Relaxed structures: I41/amd Sn(100) on Fm-3m CaF2(111)

2 cells of Sn(100) on 3 of CaF2(111), with [01-1] along [1-21]; the film is strained by +4.3% and −1.4% in the plane and −0.9% along its normal. The learned potential PET-MAD placed the film on the substrate, for up to three pairs of terminations. DFT then relaxed up to 6 Å on each side of the interface, with the rest of the substrate held and the rest of the film rigid, and the same atoms of each slab alone.

The strained slab of I41/amd Sn(100) alone (Sn16), relaxed in r2SCAN+rVV10:
16
Lattice="0 6.6465 0 -5.7561 -3.3233 0 0 0 22.4" pbc="T T F"
Sn -4.909 -1.699 6.839
Sn -2.031 -0.045 6.826
Sn -5.318 1.395 6.837
Sn -2.445 3.056 6.827
Sn -2.452 -0.287 9.745
Sn -2.014 3.302 9.745
Sn -5.365 -1.944 9.753
Sn -4.858 1.641 9.751
Sn -4.737 -1.603 12.663
Sn -1.859 0.058 12.663
Sn -5.478 1.293 12.66
Sn -2.6 2.954 12.66
Sn -5.378 -1.966 15.548
Sn -2.5 -0.304 15.548
Sn -4.862 1.655 15.547
Sn -1.984 3.316 15.547
